Relaxed surfaces of Ru3Ta2 (I4/mmm)

Miller indices refer to the conventional cell with roughly a = 3.2 Å, c = 15.3 Å. A slab's termination, or an adsorbate's site, needn't be the most stable one. Unless it was free, the lattice is the bulk crystal's, which may come from another functional.

A (001) slab (Ru3Ta2), relaxed in RPBE:
5
Lattice="3.2 0 0 0 3.2 0 0 0 20.8455" pbc="T T F"
Ru 0 0 7.499
Ta 1.6 1.6 8.76
Ru 0 0 10.423
Ta 1.6 1.6 12.085
Ru 0 0 13.346

A (001) slab with H added as an adsorbate (HRu12Ta8), relaxed in RPBE with the first 12 atoms held:
21
Lattice="6.3999 0 0 0 6.3999 0 0 0 20.8455" pbc="T T F"
Ru 0 0 6.249
Ru 3.2 0 6.249
Ru 0 3.2 6.249
Ru 3.2 3.2 6.249
Ta 1.6 1.6 7.51
Ta 4.8 1.6 7.51
Ta 1.6 4.8 7.51
Ta 4.8 4.8 7.51
Ru 0 0 9.173
Ru 3.2 0 9.173
Ru 0 3.2 9.173
Ru 3.2 3.2 9.173
Ta 1.59 1.59 10.844
Ta 4.81 1.59 10.844
Ta 1.59 4.81 10.844
Ta 4.81 4.81 10.844
Ru 3.2 0 12.122
Ru 0 3.2 12.122
Ru 3.2 3.2 12.108
Ru 0 0 12.165
H 0 0 13.819

A (001) slab with H added as an adsorbate (HRu12Ta8), relaxed in RPBE with the first 12 atoms held:
21
Lattice="6.3999 0 0 0 6.3999 0 0 0 20.8455" pbc="T T F"
Ru 0 0 6.249
Ru 3.2 0 6.249
Ru 0 3.2 6.249
Ru 3.2 3.2 6.249
Ta 1.6 1.6 7.51
Ta 4.8 1.6 7.51
Ta 1.6 4.8 7.51
Ta 4.8 4.8 7.51
Ru 0 0 9.173
Ru 3.2 0 9.173
Ru 0 3.2 9.173
Ru 3.2 3.2 9.173
Ta 1.612 1.6 10.799
Ta 4.788 1.6 10.799
Ta 1.579 4.8 10.873
Ta 4.821 4.8 10.873
Ru 3.2 0.008 12.113
Ru 0 0.132 12.14
Ru 0 3.068 12.14
Ru 3.2 3.192 12.113
H 0 1.6 13.365
